Relaxed structures from a DFT study of Tl on Si's site at the extrinsic stacking fault on (111) in Si (Fd-3m)

They can include metastable forms, forms that only their symmetry keeps from distorting, and reference structures, such as a clean host or a free molecule. Many lattices were held, and may come from another functional. Learned potentials proposed many of the starting structures, and made any amorphous part.

A periodic cell with the fault and a point defect at one site (239 Si and 1 Tl atoms, charge -1), relaxed in r2SCAN:
240
Lattice="11.54 -6.6626 0 0 13.3252 0 0 0 31.4439" pbc="T T T"
Si 5.761 -3.327 2.327
Si 9.615 -3.331 2.335
Si -0.001 0 2.341
Si 3.846 0 2.335
Si 7.692 0 2.339
Si 11.539 -0.01 2.327
Si 1.923 3.331 2.335
Si 5.777 3.336 2.327
Si 9.616 3.33 2.335
Si 3.845 6.662 2.339
Si 7.692 6.663 2.335
Si 1.922 9.993 2.335
Si 7.682 -4.436 3.104
Si 1.924 -1.112 3.124
Si 5.768 -1.11 3.124
Si 9.616 -1.112 3.124
Si -0.001 2.223 3.124
Si 3.856 2.227 3.104
Si 7.694 2.221 3.124
Si 1.922 5.551 3.124
Si 5.77 5.553 3.124
Si 9.614 5.551 3.124
Si -0.001 8.871 3.104
Si 3.845 8.884 3.124
Si 7.677 -4.433 5.451
Si 1.922 -1.111 5.478
Si 5.768 -1.109 5.481
Si 9.615 -1.112 5.481
Si -0.001 2.22 5.478
Si 3.861 2.229 5.451
Si 7.694 2.221 5.481
Si 1.923 5.55 5.481
Si 5.77 5.553 5.481
Si 9.616 5.552 5.478
Si -0.001 8.866 5.451
Si 3.844 8.883 5.481
Si 9.591 -5.538 6.235
Si 1.947 1.125 6.234
Si -0.001 11.075 6.234
Si 3.845 -2.221 6.268
Si 7.69 -2.222 6.264
Si 5.769 1.113 6.263
Si 9.618 1.109 6.264
Si -0.001 4.441 6.268
Si 3.848 4.44 6.263
Si 7.693 4.442 6.268
Si 1.92 7.772 6.264
Si 5.769 7.775 6.264
Si 9.603 -5.545 8.576
Si 3.848 -2.222 8.626
Si 7.699 -2.226 8.622
Si 1.935 1.118 8.575
Si 5.762 1.107 8.622
Si 9.616 1.117 8.622
Si -0.001 4.444 8.626
Si 3.839 4.437 8.622
Si 7.69 4.44 8.626
Si 1.922 7.78 8.622
Si 5.776 7.77 8.622
Si -0.001 11.089 8.576
Si -0.001 0 9.216
Si 5.774 -3.334 9.409
Si 9.621 -3.337 9.413
Si 3.839 -0.002 9.413
Si 7.692 0 9.399
Si 1.917 3.326 9.413
Si 5.765 3.329 9.409
Si 9.618 3.338 9.413
Si -0.001 6.667 9.41
Si 3.846 6.663 9.399
Si 7.7 6.661 9.413
Si 1.921 10.001 9.413
Tl 0 -0.001 11.74
Si 5.78 -3.337 11.767
Si 9.61 -3.29 11.773
Si 3.886 -0.017 11.773
Si 7.693 0 11.754
Si 5.758 3.325 11.767
Si 9.582 3.305 11.774
Si 1.928 3.373 11.774
Si 7.653 6.645 11.774
Si 0 6.674 11.767
Si 3.846 6.662 11.754
Si 1.956 9.967 11.774
Si 7.705 -4.449 12.548
Si 5.803 -1.116 12.54
Si 9.605 -1.079 12.54
Si 3.834 2.214 12.548
Si 7.671 2.195 12.54
Si 5.736 5.546 12.54
Si 1.935 5.583 12.541
Si -0.001 8.896 12.548
Si 3.868 8.858 12.54
Si 2.062 -1.192 12.607
Si -0.001 2.381 12.607
Si 9.477 5.472 12.607
Si 7.699 -4.445 14.926
Si 1.951 -1.127 14.948
Si 5.775 -1.112 14.918
Si 9.616 -1.106 14.918
Si 3.841 2.217 14.926
Si 7.69 2.217 14.918
Si 0 2.252 14.948
Si 9.59 5.536 14.948
Si 1.925 5.556 14.918
Si 5.765 5.551 14.918
Si 0 8.889 14.926
Si 3.85 8.88 14.918
Si 5.773 -3.333 15.706
Si 9.612 -3.322 15.726
Si 0 -0.001 15.678
Si 3.857 -0.001 15.726
Si 7.693 0 15.711
Si 1.927 3.341 15.726
Si 5.767 3.329 15.707
Si 9.61 3.322 15.726
Si 0 6.666 15.707
Si 3.847 6.662 15.711
Si 7.683 6.661 15.725
Si 1.93 9.985 15.726
Si 0.001 -0.001 18.035
Si 5.771 -3.331 18.06
Si 9.61 -3.327 18.071
Si 3.856 0.004 18.071
Si 7.694 0 18.064
Si 1.932 3.336 18.071
Si 5.771 3.331 18.06
Si 9.617 3.321 18.071
Si 0.001 6.662 18.061
Si 3.848 6.662 18.064
Si 7.686 6.666 18.071
Si 1.925 9.984 18.071
Si 9.62 -5.554 18.842
Si 3.848 -2.222 18.849
Si 1.922 1.109 18.842
Si 0.001 4.442 18.85
Si 7.694 4.441 18.849
Si 0.001 11.106 18.842
Si 7.689 -2.219 18.857
Si 5.776 1.114 18.857
Si 9.618 1.104 18.858
Si 3.853 4.444 18.857
Si 1.924 7.766 18.857
Si 5.766 7.776 18.857
Si 9.619 -5.553 21.216
Si 3.849 -2.222 21.222
Si 7.692 -2.22 21.228
Si 1.924 1.109 21.216
Si 5.774 1.111 21.228
Si 9.618 1.106 21.228
Si 0.001 4.442 21.223
Si 3.851 4.442 21.228
Si 7.694 4.44 21.223
Si 1.925 7.769 21.228
Si 5.769 7.774 21.228
Si 0.001 11.104 21.216
Si 5.77 -3.331 22.016
Si 9.618 -3.333 22.009
Si 0.001 -0.001 22.007
Si 3.847 0 22.009
Si 7.695 -0.001 22.017
Si 1.925 3.33 22.009
Si 5.773 3.331 22.016
Si 9.619 3.331 22.009
Si 0.002 6.661 22.017
Si 3.848 6.662 22.017
Si 7.696 6.662 22.009
Si 1.924 9.994 22.009
Si 5.771 -3.332 24.367
Si 9.618 -3.333 24.362
Si 0.001 -0.001 24.358
Si 3.847 -0.001 24.362
Si 7.695 -0.001 24.367
Si 1.925 3.33 24.362
Si 5.772 3.33 24.367
Si 9.618 3.33 24.362
Si 0.001 6.661 24.367
Si 3.848 6.662 24.367
Si 7.695 6.662 24.361
Si 1.924 9.993 24.362
Si 7.696 -4.443 25.148
Si 1.924 -1.111 25.145
Si 5.771 -1.111 25.149
Si 9.618 -1.112 25.149
Si 0.001 2.219 25.145
Si 3.847 2.22 25.148
Si 7.696 2.22 25.149
Si 1.925 5.55 25.149
Si 5.772 5.552 25.149
Si 9.619 5.552 25.145
Si 0.002 8.883 25.149
Si 3.847 8.883 25.149
Si 7.694 -4.443 27.502
Si 1.922 -1.11 27.499
Si 5.77 -1.111 27.501
Si 9.617 -1.112 27.502
Si 0 2.219 27.499
Si 3.847 2.22 27.502
Si 7.695 2.22 27.502
Si 1.924 5.551 27.502
Si 5.771 5.552 27.501
Si 9.618 5.552 27.499
Si 0.001 8.883 27.502
Si 3.847 8.883 27.501
Si 9.618 -5.553 28.287
Si 3.846 -2.221 28.283
Si 7.694 -2.221 28.286
Si 1.923 1.109 28.287
Si 5.771 1.11 28.287
Si 9.617 1.109 28.287
Si 0.001 4.439 28.283
Si 3.848 4.441 28.287
Si 7.696 4.442 28.283
Si 1.924 7.772 28.287
Si 5.77 7.773 28.286
Si 0.001 11.104 28.287
Si 9.617 -5.553 30.642
Si 3.843 -2.22 30.635
Si 7.692 -2.221 30.64
Si 1.923 1.11 30.642
Si 5.77 1.111 30.64
Si 9.616 1.109 30.641
Si 0 4.438 30.635
Si 3.847 4.442 30.641
Si 7.696 4.443 30.635
Si 1.923 7.772 30.641
Si 5.769 7.773 30.64
Si 0 11.104 30.642
Si 5.765 -3.329 31.419
Si 9.616 -3.331 31.425
Si 0 0 31.43
Si 3.847 -0.001 31.425
Si 7.693 0 31.428
Si 1.923 3.331 31.425
Si 5.775 3.334 31.42
Si 9.616 3.331 31.425
Si 0 6.657 31.42
Si 3.847 6.662 31.428
Si 7.693 6.662 31.425
Si 1.924 9.993 31.425

A periodic cell with the fault and a point defect at one site (239 Si and 1 Tl atoms, charge -1), relaxed in r2SCAN:
240
Lattice="11.54 -6.6626 0 0 13.3252 0 0 0 31.4439" pbc="T T T"
Si 9.586 -3.324 2.342
Si 3.847 -0.16 2.281
Si 0.011 0.006 2.342
Si 7.683 0.006 2.342
Si 11.518 0.023 2.342
Si 9.647 3.339 2.342
Si 1.785 3.411 2.281
Si 5.908 3.411 2.281
Si 3.847 6.65 2.342
Si 7.715 6.685 2.342
Si 1.914 9.964 2.342
Si 5.778 9.964 2.342
Si 7.693 -4.442 3.121
Si 11.5 -4.425 3.112
Si 5.776 -1.153 3.112
Si 9.607 -1.105 3.119
Tl 3.846 2.221 3.124
Si 7.733 2.237 3.112
Si 1.89 5.579 3.112
Si 5.804 5.579 3.112
Si 9.627 5.558 3.119
Si 0 8.884 3.121
Si 3.846 8.872 3.119
Si 1.917 12.172 3.112
Si 7.693 -4.442 5.48
Si 1.929 -1.104 5.475
Si 5.765 -1.104 5.475
Si 9.613 -1.108 5.477
Si 0.008 2.223 5.475
Si 7.685 2.223 5.475
Si 1.926 5.545 5.475
Si 5.768 5.544 5.474
Si 9.62 5.554 5.477
Si 0 8.884 5.48
Si 3.847 8.879 5.477
Si 3.847 2.221 5.654
Si 9.623 -5.548 6.262
Si 7.687 -2.218 6.262
Si 11.538 -2.22 6.261
Si 1.914 1.105 6.309
Si 5.78 1.105 6.309
Si 9.611 1.114 6.261
Si 7.695 4.443 6.261
Si 3.847 4.453 6.309
Si 1.923 7.766 6.262
Si 5.77 7.766 6.261
Si 0.006 11.108 6.262
Si 3.847 11.102 6.261
Si 3.847 -2.22 8.618
Si 7.695 -2.22 8.62
Si 9.617 1.109 8.62
Si 0.001 4.441 8.618
Si 7.693 4.441 8.618
Si 11.538 4.443 8.62
Si 1.925 7.774 8.62
Si 5.769 7.774 8.62
Si 9.617 7.771 8.62
Si 1.9 1.097 8.65
Si 5.794 1.097 8.65
Si 3.847 4.469 8.65
Si 5.771 -3.33 9.404
Si 9.617 -3.333 9.404
Si 3.847 0 9.407
Si 7.708 -0.008 9.431
Si 1.924 3.331 9.407
Si 5.77 3.331 9.407
Si 9.616 3.33 9.404
Si 0.001 6.663 9.404
Si 3.847 6.68 9.43
Si 7.692 6.663 9.404
Si 11.526 6.654 9.431
Si 1.923 9.995 9.404
Si 5.77 -3.33 11.758
Si 9.617 -3.332 11.759
Si 3.846 -0.002 11.76
Si 7.704 -0.006 11.776
Si 1.921 3.332 11.76
Si 5.772 3.332 11.759
Si 9.616 3.33 11.759
Si 0.001 6.662 11.758
Si 3.846 6.675 11.776
Si 7.692 6.662 11.759
Si 11.529 6.656 11.776
Si 1.923 9.995 11.759
Si 7.693 -4.442 12.547
Si 11.539 -4.443 12.55
Si 5.772 -1.111 12.55
Si 3.847 2.221 12.545
Si 7.694 2.22 12.55
Si 1.924 5.554 12.55
Si 5.77 5.554 12.55
Si 0 8.883 12.547
Si 1.922 12.214 12.55
Si 9.624 -1.115 12.558
Si 9.609 5.548 12.558
Si 3.847 8.892 12.558
Si 7.693 -4.442 14.921
Si 1.923 -1.111 14.922
Si 5.771 -1.111 14.922
Si 9.62 -1.113 14.928
Si -0.001 2.221 14.922
Si 3.847 2.221 14.919
Si 7.694 2.221 14.922
Si 9.613 5.55 14.928
Si 1.923 5.553 14.922
Si 5.77 5.553 14.922
Si 0 8.883 14.921
Si 3.847 8.888 14.928
Si 5.771 -3.331 15.712
Si 9.617 -3.333 15.712
Si 3.847 0 15.708
Si 7.694 -0.001 15.709
Si 1.923 3.331 15.708
Si 5.77 3.331 15.708
Si 9.617 3.329 15.712
Si 0.001 6.663 15.712
Si 3.847 6.664 15.709
Si 7.692 6.663 15.712
Si 11.539 6.662 15.71
Si 1.922 9.995 15.712
Si 5.771 -3.331 18.061
Si 9.617 -3.332 18.061
Si 0 0 18.06
Si 3.847 0 18.058
Si 7.694 0 18.06
Si 1.924 3.331 18.058
Si 5.771 3.331 18.058
Si 9.617 3.33 18.061
Si 0.001 6.663 18.061
Si 3.847 6.663 18.059
Si 7.693 6.663 18.061
Si 1.923 9.994 18.061
Si 9.617 -5.553 18.848
Si 3.847 -2.22 18.848
Si 7.694 -2.221 18.848
Si 1.924 1.111 18.845
Si 5.77 1.111 18.845
Si 9.617 1.11 18.848
Si 0.001 4.441 18.848
Si 3.847 4.441 18.845
Si 7.693 4.441 18.848
Si 1.924 7.773 18.848
Si 5.77 7.773 18.848
Si 0 11.104 18.848
Si 9.617 -5.552 21.22
Si 3.847 -2.22 21.221
Si 7.694 -2.221 21.22
Si 1.926 1.111 21.217
Si 5.769 1.111 21.217
Si 9.617 1.11 21.22
Si 0.001 4.441 21.221
Si 3.847 4.44 21.217
Si 7.693 4.441 21.221
Si 1.924 7.773 21.22
Si 5.77 7.773 21.22
Si 0 11.104 21.22
Si 5.771 -3.331 22.009
Si 9.618 -3.332 22.009
Si 0.003 0.001 22.003
Si 3.847 0.001 22.01
Si 7.692 0.001 22.003
Si 1.925 3.331 22.01
Si 5.77 3.331 22.01
Si 9.617 3.331 22.009
Si 0.001 6.663 22.009
Si 3.847 6.66 22.003
Si 7.694 6.663 22.009
Si 1.924 9.994 22.009
Si 5.77 -3.332 24.361
Si 9.617 -3.331 24.361
Si 0.005 0.003 24.353
Si 3.847 0.001 24.362
Si 7.689 0.003 24.353
Si 1.925 3.331 24.362
Si 5.77 3.331 24.363
Si 9.617 3.332 24.361
Si 0 6.662 24.361
Si 3.847 6.657 24.353
Si 7.694 6.663 24.361
Si 1.924 9.994 24.361
Si 7.694 -4.442 25.147
Si 1.924 -1.11 25.145
Si 5.771 -1.11 25.145
Si 9.61 -1.106 25.135
Si 0.001 2.22 25.145
Si 7.693 2.22 25.145
Si 1.925 5.552 25.145
Si 5.77 5.552 25.145
Si 9.624 5.556 25.135
Si 0.001 8.883 25.146
Si 3.847 8.875 25.135
Si 3.847 2.221 25.151
Si 7.694 -4.442 27.502
Si 1.926 -1.11 27.499
Si 5.768 -1.11 27.499
Si 9.604 -1.103 27.485
Si 0.002 2.223 27.499
Si 3.847 2.221 27.508
Si 7.692 2.222 27.499
Si 1.923 5.55 27.499
Si 5.771 5.55 27.499
Si 9.629 5.559 27.485
Si 0 8.883 27.501
Si 3.847 8.869 27.485
Si 9.62 -5.55 28.285
Si 7.69 -2.22 28.285
Si 11.523 -2.211 28.261
Si 1.924 1.111 28.295
Si 5.771 1.11 28.295
Si 9.615 1.113 28.285
Si 3.847 4.442 28.295
Si 7.711 4.452 28.261
Si 1.923 7.77 28.285
Si 5.771 7.77 28.285
Si 0.004 11.105 28.285
Si 3.847 11.085 28.261
Si 9.618 -5.549 30.642
Si 7.69 -2.221 30.642
Si 11.523 -2.211 30.606
Si 9.615 1.113 30.642
Si 7.71 4.452 30.606
Si 1.922 7.771 30.642
Si 5.772 7.771 30.642
Si 0.003 11.104 30.642
Si 3.847 11.085 30.606
Si 1.927 1.112 30.652
Si 5.767 1.112 30.652
Si 3.847 4.438 30.652
Si 9.615 -3.327 31.425
Si 0.001 0.001 31.429
Si 3.847 -0.039 31.401
Si 7.693 0.001 31.429
Si 11.536 0 31.426
Si 9.619 3.336 31.425
Si 1.89 3.351 31.401
Si 5.804 3.351 31.401
Si 3.847 6.662 31.428
Si 7.698 6.662 31.425
Si 1.926 9.99 31.425
Si 5.768 9.99 31.426

A periodic cell with the fault and a point defect at one site (239 Si and 1 Tl atoms, charge -1), relaxed in r2SCAN:
240
Lattice="11.54 -6.6626 0 0 13.3252 0 0 0 31.4439" pbc="T T T"
Si 5.766 -3.329 2.337
Si 9.619 -3.339 2.334
Si 3.839 0.002 2.334
Si 7.693 0 2.341
Si 1.921 3.323 2.334
Si 5.774 3.333 2.337
Si 9.622 3.337 2.334
Si 0 6.658 2.337
Si 3.847 6.662 2.341
Si 7.701 6.664 2.334
Si 1.918 10 2.334
Si 0 0 2.515
Si 7.691 -4.441 3.121
Si 5.764 -1.107 3.122
Si 9.617 -1.118 3.122
Si 3.848 2.222 3.121
Si 7.7 2.224 3.122
Si 1.923 5.545 3.122
Si 5.776 5.556 3.122
Si 0 8.881 3.121
Si 3.84 8.887 3.122
Si 1.933 -1.116 3.168
Si 0 2.232 3.169
Si 9.607 5.546 3.169
Si 7.694 -4.442 5.478
Si 1.947 -1.124 5.51
Si 5.77 -1.112 5.481
Si 9.619 -1.11 5.48
Si 0 2.249 5.51
Si 3.846 2.221 5.478
Si 7.692 2.222 5.481
Si 9.593 5.538 5.509
Si 1.921 5.553 5.48
Si 5.77 5.55 5.481
Si 0 8.884 5.478
Si 3.848 8.885 5.481
Si 9.617 -5.553 6.267
Si 3.861 -2.229 6.293
Si 7.695 -2.221 6.264
Si 1.923 1.11 6.267
Si 5.77 1.11 6.264
Si 9.616 1.112 6.264
Si 3.846 4.442 6.264
Si 7.679 4.433 6.293
Si 0 4.458 6.293
Si 1.924 7.774 6.264
Si 5.771 7.772 6.264
Si 0 11.105 6.267
Si 9.615 -5.551 8.621
Si 3.857 -2.226 8.64
Si 7.694 -2.221 8.62
Si 1.925 1.112 8.621
Si 5.769 1.11 8.62
Si 9.617 1.112 8.62
Si 3.846 4.442 8.62
Si 7.683 4.436 8.64
Si 0 4.454 8.64
Si 1.924 7.774 8.62
Si 5.771 7.773 8.62
Si 0 11.103 8.621
Si 5.778 -3.335 9.416
Si 9.617 -3.33 9.409
Si 0 0 9.403
Si 3.848 0 9.409
Si 7.694 0.001 9.405
Si 1.924 3.333 9.409
Si 5.763 3.327 9.416
Si 9.616 3.331 9.409
Si 0 6.672 9.416
Si 3.847 6.663 9.405
Si 7.693 6.663 9.409
Si 1.924 9.994 9.409
Si 5.775 -3.333 11.766
Si 9.616 -3.33 11.761
Si 0 0 11.756
Si 3.847 0.001 11.76
Si 7.693 0 11.758
Si 1.924 3.332 11.76
Si 5.766 3.329 11.766
Si 9.617 3.331 11.761
Si 0 6.668 11.766
Si 3.847 6.663 11.758
Si 7.693 6.663 11.761
Si 1.924 9.994 11.76
Si 1.923 -1.11 12.546
Si 5.771 -1.11 12.548
Si 9.617 -1.109 12.548
Si 0 2.221 12.547
Si 7.693 2.221 12.548
Si 1.924 5.553 12.548
Si 5.77 5.552 12.548
Si 9.617 5.553 12.547
Si 3.848 8.884 12.548
Si 7.696 -4.443 12.553
Si 3.844 2.22 12.553
Si 0 8.887 12.553
Si 7.694 -4.442 14.923
Si 1.923 -1.11 14.919
Si 5.77 -1.11 14.921
Si 9.617 -1.11 14.921
Si 0 2.221 14.92
Si 3.846 2.221 14.923
Si 7.694 2.221 14.921
Si 1.924 5.553 14.921
Si 5.77 5.553 14.921
Si 9.617 5.553 14.92
Si 0 8.884 14.923
Si 3.847 8.884 14.921
Si 5.77 -3.331 15.709
Si 9.617 -3.331 15.709
Si 0 0 15.709
Si 3.846 0 15.708
Si 7.693 0 15.709
Si 1.923 3.331 15.708
Si 5.77 3.332 15.709
Si 9.617 3.332 15.708
Si 0 6.663 15.709
Si 3.847 6.663 15.709
Si 7.694 6.663 15.708
Si 1.923 9.995 15.708
Si 5.77 -3.331 18.058
Si 9.617 -3.332 18.058
Si 0.001 0 18.059
Si 3.847 0.001 18.057
Si 7.694 0 18.058
Si 1.924 3.331 18.058
Si 5.771 3.332 18.059
Si 9.618 3.332 18.058
Si 0 6.663 18.059
Si 3.847 6.663 18.058
Si 7.694 6.664 18.057
Si 1.923 9.994 18.058
Si 9.617 -5.552 18.848
Si 3.845 -2.22 18.842
Si 7.694 -2.221 18.846
Si 1.923 1.11 18.847
Si 5.77 1.11 18.846
Si 9.617 1.111 18.846
Si 0 4.44 18.842
Si 3.847 4.442 18.846
Si 7.695 4.443 18.842
Si 1.924 7.773 18.846
Si 5.77 7.773 18.846
Si 0 11.105 18.848
Si 9.618 -5.553 21.221
Si 3.843 -2.218 21.211
Si 7.693 -2.221 21.219
Si 1.923 1.11 21.221
Si 5.771 1.111 21.219
Si 9.617 1.11 21.219
Si 0 4.437 21.211
Si 3.847 4.442 21.219
Si 7.698 4.444 21.211
Si 1.923 7.773 21.219
Si 5.77 7.773 21.219
Si 0 11.105 21.221
Si 5.764 -3.327 21.997
Si 9.618 -3.331 22.008
Si 0.001 0 22.014
Si 3.847 0 22.008
Si 7.694 0 22.009
Si 1.923 3.331 22.007
Si 5.777 3.335 21.997
Si 9.617 3.332 22.008
Si 0.001 6.655 21.997
Si 3.847 6.663 22.009
Si 7.694 6.662 22.008
Si 1.924 9.995 22.008
Si 5.758 -3.324 24.345
Si 5.782 3.338 24.345
Si 0 6.648 24.346
Si 9.616 -3.334 24.36
Si 0 0 24.368
Si 3.845 0.002 24.36
Si 7.694 0 24.362
Si 1.924 3.329 24.36
Si 9.619 3.332 24.36
Si 3.847 6.663 24.362
Si 7.695 6.664 24.36
Si 1.921 9.994 24.36
Si 7.677 -4.432 25.121
Si 5.768 -1.108 25.145
Si 9.616 -1.114 25.145
Si 3.864 2.231 25.121
Si 7.697 2.222 25.145
Si 1.924 5.549 25.145
Si 5.773 5.554 25.145
Si 0 8.864 25.121
Si 3.844 8.885 25.145
Si 1.924 -1.111 25.155
Si 0 2.221 25.155
Si 9.617 5.552 25.155
Si 7.677 -4.432 27.466
Si 1.92 -1.109 27.512
Si 5.769 -1.107 27.502
Si 9.615 -1.114 27.502
Si 0 2.217 27.512
Si 3.863 2.23 27.466
Si 7.697 2.22 27.502
Si 1.925 5.549 27.502
Si 5.771 5.555 27.502
Si 9.62 5.554 27.512
Si 0 8.864 27.466
Si 3.843 8.883 27.502
Si 9.583 -5.533 28.262
Si 3.846 -2.22 28.288
Si 7.689 -2.221 28.285
Si 1.958 1.13 28.261
Si 5.772 1.115 28.285
Si 9.619 1.106 28.285
Si 0 4.44 28.288
Si 3.852 4.441 28.285
Si 7.695 4.442 28.288
Si 1.921 7.769 28.285
Si 5.768 7.777 28.285
Si 0 11.065 28.262
Si 9.479 -5.473 30.586
Si 3.836 -2.215 30.645
Si 7.672 -2.199 30.646
Si 5.8 1.118 30.646
Si 9.607 1.08 30.646
Si 2.061 1.189 30.586
Si 0 4.429 30.645
Si 7.704 4.448 30.645
Si 3.868 4.464 30.646
Si 1.932 7.743 30.646
Si 5.739 7.78 30.646
Si 0 10.944 30.586
Si 5.76 -3.326 31.422
Si 9.583 -3.305 31.415
Tl 0 -0.001 31.429
Si 3.887 0.016 31.415
Si 7.693 0 31.426
Si 5.78 3.337 31.422
Si 9.611 3.288 31.415
Si 1.958 3.357 31.415
Si 0 6.651 31.422
Si 3.847 6.662 31.426
Si 7.653 6.678 31.415
Si 1.93 9.951 31.415
